Relaxed structures: P-3m1 Ta2C(10-10) on Pnna BiNbO4(110)

4 cells of Ta2C(10-10) on 1 of BiNbO4(110), with [0001] along [001]; the film is strained by +4.6% and +0.9% in the plane and −1.8% along its normal. The learned potential PET-MAD placed the film on the substrate, for up to three pairs of terminations. DFT then relaxed up to 6 Å on each side of the interface, with the rest of the substrate held and the rest of the film rigid, and the same atoms of each slab alone.

The interface (16 Bi, 20 C, 16 Nb, 64 O and 40 Ta atoms), relaxed in r2SCAN+rVV10:
156
Lattice="4.9798 0 0 0 12.9813 0 0 0 48" pbc="T T F"
O 4.951 7.452 6.714
O 1.916 5.184 7.263
O 2.35 8.291 7.82
Nb 1.134 6.873 7.891
Bi 4.007 9.493 8.286
O 0.567 11.622 8.311
Bi 1.238 3.616 8.392
O 0.025 5.24 9.068
O 0.046 7.923 9.304
O 2.156 0.644 9.597
O 2.816 3.592 9.794
O 2.376 6.385 9.794
Nb 1.3 11.936 9.872
O 2.79 10.632 9.992
Nb 3.675 5.336 10.488
O 0.215 10.104 10.784
Bi 3.459 1.558 10.991
O 4.88 12.608 11.015
Bi 1.176 8.18 11.184
O 0.019 3.952 11.587
O 4.531 6.694 11.598
Nb 3.807 10.958 11.917
O 2.64 12.563 12.146
O 2.587 5.03 12.213
O 2.02 2.169 12.51
O 2.587 9.771 12.702
Nb 1.245 3.966 12.967
O 0.025 11.033 13.314
O 0.417 8.29 13.39
Bi 1.369 0.345 13.74
Bi 3.859 6.836 13.74
O 0.417 5.382 14.09
O 0.025 2.638 14.165
Nb 1.245 9.705 14.512
O 2.465 3.843 14.751
O 2.073 11.462 14.934
O 2.907 0.967 15.1
O 2.515 8.586 15.282
Nb 3.735 2.724 15.521
O 4.563 7.047 15.944
O 4.955 9.79 15.868
Bi 1.121 5.593 16.294
Bi 3.611 12.084 16.294
O 4.563 4.139 16.643
O 4.955 1.396 16.719
Nb 3.735 8.462 17.066
O 2.515 2.6 17.305
O 2.907 10.219 17.488
O 2.073 12.705 17.654
O 2.465 7.343 17.836
Nb 1.245 1.481 18.075
O 0.025 8.547 18.422
O 0.417 5.804 18.497
Bi 3.859 4.35 18.847
Bi 1.369 10.841 18.847
O 0.417 2.896 19.197
O 0.025 0.153 19.273
Nb 1.245 7.22 19.62
O 2.465 1.357 19.859
O 2.073 8.976 20.041
O 2.907 11.462 20.207
O 2.515 6.1 20.39
Nb 3.735 0.238 20.629
O 4.955 7.305 20.976
O 4.563 4.561 21.051
Bi 1.121 3.107 21.401
Bi 3.611 9.598 21.401
O 4.563 1.653 21.751
O 4.955 11.891 21.827
Nb 3.769 6.019 22.146
O 2.488 0.198 22.374
O 2.957 7.739 22.641
O 2.154 10.256 22.824
O 2.549 4.824 22.994
Nb 1.255 12.044 23.166
O 0.081 6.037 23.479
O 0.5 3.301 23.6
Bi 3.934 1.816 23.927
Bi 1.477 8.39 24.133
O 0.322 0.297 24.254
O 0.117 10.593 24.427
Nb 1.35 4.92 24.614
O 2.621 12.065 24.895
O 2.143 6.482 25.11
O 2.812 9.292 25.568
Nb 3.742 10.88 25.615
O 2.354 3.714 25.798
O 4.598 2.187 26.123
O 4.915 4.947 26.062
Nb 3.9 3.658 26.868
Bi 0.329 8.148 27.441
Bi 0.152 12.812 27.362
O 2.894 1.983 28.385
O 2.869 4.872 28.439
O 2.973 11.221 28.478
O 0.039 3.418 28.662
Ta 2.217 0.106 29.127
Ta 1.902 6.504 29.275
Ta 1.88 9.832 29.298
Ta 1.857 3.289 29.496
Ta 4.454 1.652 29.907
Ta 4.427 4.955 30.079
Ta 4.53 11.343 30.059
Ta 4.453 8.099 30.177
C 3.265 9.756 30.947
C 3.337 12.955 30.932
C 3.321 3.287 30.984
C 3.204 6.532 30.972
Ta 2.091 1.617 31.839
Ta 2.063 11.406 31.848
Ta 2.034 4.918 31.909
Ta 2.015 8.156 31.859
Ta 4.594 0.042 32.661
Ta 4.594 3.271 32.656
Ta 4.561 6.518 32.711
Ta 4.577 9.78 32.697
C 3.372 1.647 33.588
C 3.36 4.882 33.61
C 3.343 8.149 33.604
C 3.358 11.4 33.589
Ta 2.115 0.014 34.473
Ta 2.115 3.26 34.473
Ta 2.115 6.505 34.473
Ta 2.115 9.75 34.473
Ta 4.628 1.677 35.348
Ta 4.628 4.922 35.348
Ta 4.628 8.168 35.348
Ta 4.628 11.413 35.348
C 3.373 0.036 36.23
C 3.373 3.282 36.23
C 3.373 6.527 36.23
C 3.373 9.772 36.23
Ta 2.133 1.656 37.128
Ta 2.133 4.902 37.128
Ta 2.133 8.147 37.128
Ta 2.133 11.392 37.128
Ta 4.667 0.037 37.934
Ta 4.667 3.282 37.934
Ta 4.667 6.528 37.934
Ta 4.667 9.773 37.934
C 3.422 1.662 38.883
C 3.422 4.907 38.883
C 3.422 8.152 38.883
C 3.422 11.398 38.883
Ta 2.248 0.038 39.819
Ta 2.248 3.283 39.819
Ta 2.248 6.529 39.819
Ta 2.248 9.774 39.819
Ta 4.633 1.663 40.624
Ta 4.633 4.908 40.624
Ta 4.633 8.153 40.624
Ta 4.633 11.399 40.624
C 3.637 0.039 41.337
C 3.637 3.284 41.337
C 3.637 6.529 41.337
C 3.637 9.775 41.337

The slab of Pnna BiNbO4(110) alone (16 Bi, 16 Nb and 64 O atoms), relaxed in r2SCAN+rVV10:
96
Lattice="4.9798 0 0 0 12.9813 0 0 0 35.84" pbc="T T F"
O 4.951 7.452 7.011
O 1.916 5.184 7.559
O 2.35 8.291 8.117
Nb 1.134 6.873 8.188
Bi 4.007 9.493 8.582
O 0.567 11.622 8.607
Bi 1.238 3.616 8.689
O 0.025 5.24 9.364
O 0.046 7.923 9.6
O 2.156 0.644 9.893
O 2.816 3.592 10.09
O 2.376 6.385 10.09
Nb 1.3 11.936 10.168
O 2.79 10.632 10.288
Nb 3.675 5.336 10.784
O 0.215 10.104 11.08
Bi 3.459 1.558 11.288
O 4.88 12.608 11.312
Bi 1.176 8.18 11.481
O 0.019 3.952 11.883
O 4.531 6.694 11.894
Nb 3.807 10.958 12.213
O 2.64 12.563 12.443
O 2.587 5.03 12.51
O 2.02 2.169 12.806
O 2.587 9.771 12.999
Nb 1.245 3.966 13.264
O 0.025 11.033 13.611
O 0.417 8.29 13.686
Bi 1.369 0.345 14.036
Bi 3.859 6.836 14.036
O 0.417 5.382 14.386
O 0.025 2.638 14.462
Nb 1.245 9.705 14.809
O 2.465 3.843 15.048
O 2.073 11.462 15.23
O 2.907 0.967 15.396
O 2.515 8.586 15.578
Nb 3.735 2.724 15.818
O 4.563 7.047 16.24
O 4.955 9.79 16.165
Bi 1.121 5.593 16.59
Bi 3.611 12.084 16.59
O 4.563 4.139 16.94
O 4.955 1.396 17.015
Nb 3.735 8.462 17.363
O 2.515 2.6 17.602
O 2.907 10.219 17.784
O 2.073 12.705 17.95
O 2.465 7.343 18.132
Nb 1.245 1.481 18.372
O 0.025 8.547 18.719
O 0.417 5.804 18.794
Bi 3.859 4.35 19.144
Bi 1.369 10.841 19.144
O 0.417 2.896 19.494
O 0.025 0.153 19.569
Nb 1.245 7.22 19.916
O 2.465 1.357 20.156
O 2.073 8.976 20.338
O 2.907 11.462 20.504
O 2.515 6.1 20.686
Nb 3.735 0.238 20.925
O 4.563 4.561 21.348
O 4.955 7.305 21.272
Bi 1.121 3.107 21.698
Bi 3.611 9.598 21.698
O 4.563 1.653 22.048
O 4.955 11.891 22.123
Nb 3.787 6.044 22.472
O 2.41 0.209 22.703
O 2.978 7.785 22.941
O 2.431 4.947 23.248
O 2.3 10.334 23.221
Nb 1.197 12.006 23.525
O 0.492 3.217 23.91
O 0.001 6.031 23.881
Bi 3.791 1.741 24.258
Bi 1.569 8.553 24.479
O 0.179 10.419 24.534
O 4.829 12.913 24.627
Nb 1.316 4.667 24.908
O 2.285 12.29 25.302
O 2.18 6.417 25.639
O 2.566 3.633 25.745
Nb 3.74 11.152 25.659
O 2.924 9.393 25.869
O 4.693 2.041 26.305
O 4.936 4.773 26.339
Bi 3.83 6.506 26.896
O 4.349 11.626 27.249
Nb 3.643 3.307 27.563
Bi 0.623 0.866 27.789
O 2.353 2.032 27.877
O 3.078 5.038 28.169
O 4.803 2.614 28.83

The strained slab of P-3m1 Ta2C(10-10) alone (20 C and 40 Ta atoms), relaxed in r2SCAN+rVV10:
60
Lattice="4.9798 0 0 0 12.9813 0 0 0 25.6" pbc="T T F"
Ta 1.841 0.042 6.806
Ta 1.841 3.285 6.806
Ta 1.842 6.534 6.805
Ta 1.841 9.774 6.806
Ta 4.47 1.665 7.526
Ta 4.471 4.911 7.526
Ta 4.471 8.156 7.526
Ta 4.47 11.401 7.526
C 3.236 0.04 8.381
C 3.236 3.287 8.381
C 3.236 6.531 8.381
C 3.236 9.777 8.381
Ta 2.01 1.661 9.301
Ta 2.01 4.907 9.3
Ta 2.01 8.152 9.301
Ta 2.01 11.397 9.3
Ta 4.536 0.046 10.127
Ta 4.536 3.292 10.127
Ta 4.536 6.537 10.127
Ta 4.536 9.782 10.127
C 3.309 1.663 11.045
C 3.309 4.908 11.045
C 3.309 8.153 11.045
C 3.309 11.399 11.045
Ta 2.063 0.025 11.913
Ta 2.063 3.27 11.913
Ta 2.063 6.516 11.913
Ta 2.063 9.761 11.913
Ta 4.576 1.688 12.787
Ta 4.576 4.933 12.787
Ta 4.576 8.178 12.787
Ta 4.576 11.424 12.787
C 3.322 0.047 13.669
C 3.322 3.292 13.669
C 3.322 6.538 13.669
C 3.322 9.783 13.669
Ta 2.081 1.667 14.568
Ta 2.081 4.912 14.568
Ta 2.081 8.158 14.568
Ta 2.081 11.403 14.568
Ta 4.615 0.048 15.373
Ta 4.615 3.293 15.373
Ta 4.615 6.538 15.373
Ta 4.615 9.784 15.373
C 3.37 1.673 16.322
C 3.37 4.918 16.322
C 3.37 8.163 16.322
C 3.37 11.409 16.322
Ta 2.196 0.049 17.258
Ta 2.196 3.294 17.258
Ta 2.196 6.539 17.258
Ta 2.196 9.785 17.258
Ta 4.581 1.673 18.063
Ta 4.581 4.919 18.063
Ta 4.581 8.164 18.063
Ta 4.581 11.409 18.063
C 3.585 0.05 18.777
C 3.585 3.295 18.777
C 3.585 6.54 18.777
C 3.585 9.785 18.777

The interface (16 Bi, 20 C, 16 Nb, 64 O and 40 Ta atoms), relaxed in r2SCAN+rVV10:
156
Lattice="4.9798 0 0 0 12.9813 0 0 0 48" pbc="T T F"
O 2.701 7.806 6.916
O 1.851 5.004 7.107
Nb 1.764 6.742 7.927
Bi 1.321 3.369 8.33
O 0.609 11.084 8.29
O 4.892 0.908 8.705
Bi 4.024 9.758 8.674
O 0.518 7.924 8.821
O 0.309 5.023 9.232
Nb 0.982 12.615 9.396
O 2.352 0.944 9.536
O 2.842 6.51 9.457
O 2.902 3.639 9.695
O 2.862 11.163 10.049
Nb 3.858 5.176 10.448
O 4.702 9.601 10.764
Bi 3.663 1.546 10.995
O 0.176 12.51 11.063
Bi 1.153 8.132 11.159
O 4.566 6.671 11.504
O 4.83 3.904 11.634
Nb 3.674 11.015 11.871
O 2.43 5.125 12.011
O 2.91 12.761 12.315
O 2.008 2.264 12.385
O 2.456 9.81 12.618
Nb 1.245 3.966 12.893
O 0.025 11.033 13.24
O 0.417 8.29 13.315
Bi 1.369 0.345 13.665
Bi 3.859 6.836 13.665
O 0.417 5.382 14.015
O 0.025 2.638 14.091
Nb 1.245 9.705 14.438
O 2.465 3.843 14.677
O 2.073 11.462 14.859
O 2.907 0.967 15.025
O 2.515 8.586 15.208
Nb 3.735 2.724 15.447
O 4.955 9.79 15.794
O 4.563 7.047 15.869
Bi 1.121 5.593 16.219
Bi 3.611 12.084 16.219
O 4.955 1.396 16.645
O 4.563 4.139 16.569
Nb 3.735 8.462 16.992
O 2.515 2.6 17.231
O 2.907 10.219 17.413
O 2.073 12.705 17.579
O 2.465 7.343 17.762
Nb 1.245 1.481 18.001
O 0.025 8.547 18.348
O 0.417 5.804 18.423
Bi 3.859 4.35 18.773
Bi 1.369 10.841 18.773
O 0.417 2.896 19.123
O 0.025 0.153 19.199
Nb 1.245 7.22 19.546
O 2.465 1.357 19.785
O 2.073 8.976 19.967
O 2.907 11.462 20.133
O 2.515 6.1 20.315
Nb 3.735 0.238 20.555
O 4.955 7.305 20.902
O 4.563 4.561 20.977
Bi 1.121 3.107 21.327
Bi 3.611 9.598 21.327
O 4.563 1.653 21.677
O 4.955 11.891 21.753
Nb 3.681 5.935 22.106
O 2.467 0.283 22.283
O 2.957 7.737 22.569
O 2.152 10.246 22.683
O 2.398 4.903 22.911
Nb 1.293 12.01 23.066
O 4.95 5.995 23.478
O 0.393 3.259 23.585
Bi 3.896 1.651 23.822
Bi 1.405 8.257 23.903
O 0.181 10.472 24.149
O 0.35 0.208 24.249
O 2.758 12.081 24.613
Nb 1.054 4.762 24.751
O 1.859 6.472 25.197
O 2.88 9.248 25.349
O 2.43 3.674 25.444
Nb 3.865 10.85 25.377
O 4.857 4.554 26.243
O 4.402 1.788 26.87
O 4.936 11.205 26.917
Nb 3.471 3.357 27.104
Bi 2.849 7.531 27.136
Bi 2.116 12.973 27.323
O 1.662 3.099 28.125
O 1.437 5.951 28.286
O 4.266 9.189 28.336
Ta 0.107 1.442 28.819
Ta 0.283 10.951 28.877
Ta 0.292 4.428 29.016
Ta 0.388 7.609 29.037
Ta 2.783 9.201 29.823
Ta 2.726 2.759 29.9
Ta 2.819 6.011 29.88
Ta 2.732 12.377 29.939
C 3.984 1.136 30.676
C 4.048 7.643 30.737
C 4.066 10.822 30.693
C 4.009 4.379 30.751
Ta 0.278 12.522 31.548
Ta 0.288 2.749 31.593
Ta 0.32 6.006 31.616
Ta 0.3 9.273 31.63
Ta 2.754 1.122 32.493
Ta 2.769 4.375 32.497
Ta 2.779 7.605 32.487
Ta 2.778 10.836 32.48
C 4.016 12.484 33.349
C 4.012 2.751 33.37
C 4.019 6 33.369
C 4.016 9.237 33.366
Ta 0.275 1.143 34.247
Ta 0.275 4.388 34.247
Ta 0.275 7.633 34.247
Ta 0.275 10.879 34.247
Ta 2.742 2.726 35.122
Ta 2.742 5.971 35.122
Ta 2.742 9.216 35.122
Ta 2.742 12.462 35.122
C 3.996 1.121 36.004
C 3.996 4.366 36.004
C 3.996 7.612 36.004
C 3.996 10.857 36.004
Ta 0.257 2.746 36.903
Ta 0.257 5.992 36.903
Ta 0.257 9.237 36.903
Ta 0.257 12.482 36.903
Ta 2.703 1.12 37.708
Ta 2.703 4.365 37.708
Ta 2.703 7.611 37.708
Ta 2.703 10.856 37.708
C 3.948 2.741 38.657
C 3.948 5.986 38.657
C 3.948 9.231 38.657
C 3.948 12.477 38.657
Ta 0.142 1.119 39.593
Ta 0.142 4.364 39.593
Ta 0.142 7.61 39.593
Ta 0.142 10.855 39.593
Ta 2.737 2.74 40.398
Ta 2.737 5.985 40.398
Ta 2.737 9.23 40.398
Ta 2.737 12.476 40.398
C 3.733 1.118 41.112
C 3.733 4.364 41.112
C 3.733 7.609 41.112
C 3.733 10.854 41.112

The slab of Pnna BiNbO4(110) alone (16 Bi, 16 Nb and 64 O atoms), relaxed in r2SCAN+rVV10:
96
Lattice="4.9798 0 0 0 12.9813 0 0 0 34.56" pbc="T T F"
O 2.701 7.806 6.526
O 1.851 5.004 6.717
Nb 1.764 6.742 7.537
Bi 1.321 3.369 7.94
O 0.609 11.084 7.9
O 4.892 0.908 8.315
Bi 4.024 9.758 8.284
O 0.518 7.924 8.431
O 0.309 5.023 8.842
Nb 0.982 12.615 9.006
O 2.352 0.944 9.146
O 2.842 6.51 9.067
O 2.902 3.639 9.305
O 2.862 11.163 9.659
Nb 3.858 5.176 10.057
O 4.702 9.601 10.374
Bi 3.663 1.546 10.605
O 0.176 12.51 10.673
Bi 1.153 8.132 10.768
O 4.566 6.671 11.114
O 4.83 3.904 11.244
Nb 3.674 11.015 11.481
O 2.43 5.125 11.621
O 2.91 12.761 11.924
O 2.008 2.264 11.995
O 2.456 9.81 12.228
Nb 1.245 3.966 12.503
O 0.025 11.033 12.85
O 0.417 8.29 12.925
Bi 1.369 0.345 13.275
Bi 3.859 6.836 13.275
O 0.417 5.382 13.625
O 0.025 2.638 13.701
Nb 1.245 9.705 14.048
O 2.465 3.843 14.287
O 2.073 11.462 14.469
O 2.907 0.967 14.635
O 2.515 8.586 14.818
Nb 3.735 2.724 15.057
O 4.955 9.79 15.404
O 4.563 7.047 15.479
Bi 1.121 5.593 15.829
Bi 3.611 12.084 15.829
O 4.563 4.139 16.179
O 4.955 1.396 16.255
Nb 3.735 8.462 16.602
O 2.515 2.6 16.841
O 2.907 10.219 17.023
O 2.073 12.705 17.189
O 2.465 7.343 17.371
Nb 1.245 1.481 17.611
O 0.417 5.804 18.033
O 0.025 8.547 17.958
Bi 3.859 4.35 18.383
Bi 1.369 10.841 18.383
O 0.417 2.896 18.733
O 0.025 0.153 18.809
Nb 1.245 7.22 19.156
O 2.465 1.357 19.395
O 2.073 8.976 19.577
O 2.907 11.462 19.743
O 2.515 6.1 19.925
Nb 3.735 0.238 20.165
O 4.955 7.305 20.512
O 4.563 4.561 20.587
Bi 1.121 3.107 20.937
Bi 3.611 9.598 20.937
O 4.563 1.653 21.287
O 4.955 11.891 21.363
Nb 3.642 6.034 21.691
O 2.496 0.172 21.968
O 2.986 7.749 22.121
O 2.285 10.318 22.475
O 2.452 4.856 22.559
Nb 1.258 11.931 22.707
O 0.056 6.06 22.969
O 0.419 3.269 23.183
Bi 3.852 1.772 23.433
Bi 1.06 8.358 23.639
O 4.923 10.529 23.69
O 0.323 0.314 23.863
Nb 1.054 4.83 24.189
O 2.37 12.008 24.608
O 2.038 6.522 24.68
Nb 3.51 10.416 24.999
O 4.438 8.322 25.121
O 2.23 3.802 25.307
O 2.062 9.241 25.312
O 4.689 5.165 25.46
O 4.618 1.934 25.74
Bi 0.826 0.028 26.058
Bi 3.49 6.816 26.148
O 4.18 11.063 26.502
Nb 3.204 2.851 26.665
O 2.143 1.388 27.116
O 3.628 3.829 28.028

The strained slab of P-3m1 Ta2C(10-10) alone (20 C and 40 Ta atoms), relaxed in r2SCAN+rVV10:
60
Lattice="4.9798 0 0 0 12.9813 0 0 0 25.6" pbc="T T F"
Ta 0.433 2.126 6.926
Ta 0.433 5.371 6.926
Ta 0.433 8.618 6.926
Ta 0.433 11.862 6.926
C 4.143 0.504 7.402
C 4.142 3.75 7.402
C 4.143 6.995 7.401
C 4.142 10.241 7.402
Ta 2.952 2.128 8.335
Ta 2.952 5.373 8.335
Ta 2.952 8.618 8.335
Ta 2.951 11.864 8.336
Ta 0.446 0.5 9.31
Ta 0.446 3.746 9.31
Ta 0.446 6.991 9.31
Ta 0.446 10.236 9.31
C 4.121 2.127 10.158
C 4.121 5.372 10.158
C 4.121 8.618 10.158
C 4.121 11.863 10.158
Ta 2.889 0.509 11.023
Ta 2.889 3.755 11.023
Ta 2.889 7 11.023
Ta 2.889 10.245 11.023
Ta 0.426 2.116 11.919
Ta 0.426 5.361 11.919
Ta 0.426 8.606 11.919
Ta 0.426 11.852 11.919
C 4.151 0.511 12.8
C 4.151 3.756 12.8
C 4.151 7.002 12.8
C 4.151 10.247 12.8
Ta 2.893 2.155 13.682
Ta 2.893 5.401 13.682
Ta 2.893 8.646 13.682
Ta 2.893 11.891 13.682
Ta 0.413 0.515 14.586
Ta 0.413 3.76 14.586
Ta 0.413 7.006 14.586
Ta 0.413 10.251 14.586
C 4.156 2.143 15.455
C 4.156 5.389 15.455
C 4.156 8.634 15.455
C 4.156 11.879 15.455
Ta 2.843 0.528 16.267
Ta 2.843 3.773 16.267
Ta 2.843 7.018 16.267
Ta 2.843 10.264 16.267
Ta 0.331 2.144 17.258
Ta 0.331 5.389 17.258
Ta 0.331 8.634 17.258
Ta 0.331 11.88 17.258
C 4.101 0.523 18.169
C 4.101 3.768 18.169
C 4.101 7.014 18.169
C 4.101 10.259 18.169
Ta 2.877 2.149 18.703
Ta 2.877 5.394 18.703
Ta 2.877 8.639 18.703
Ta 2.877 11.885 18.703
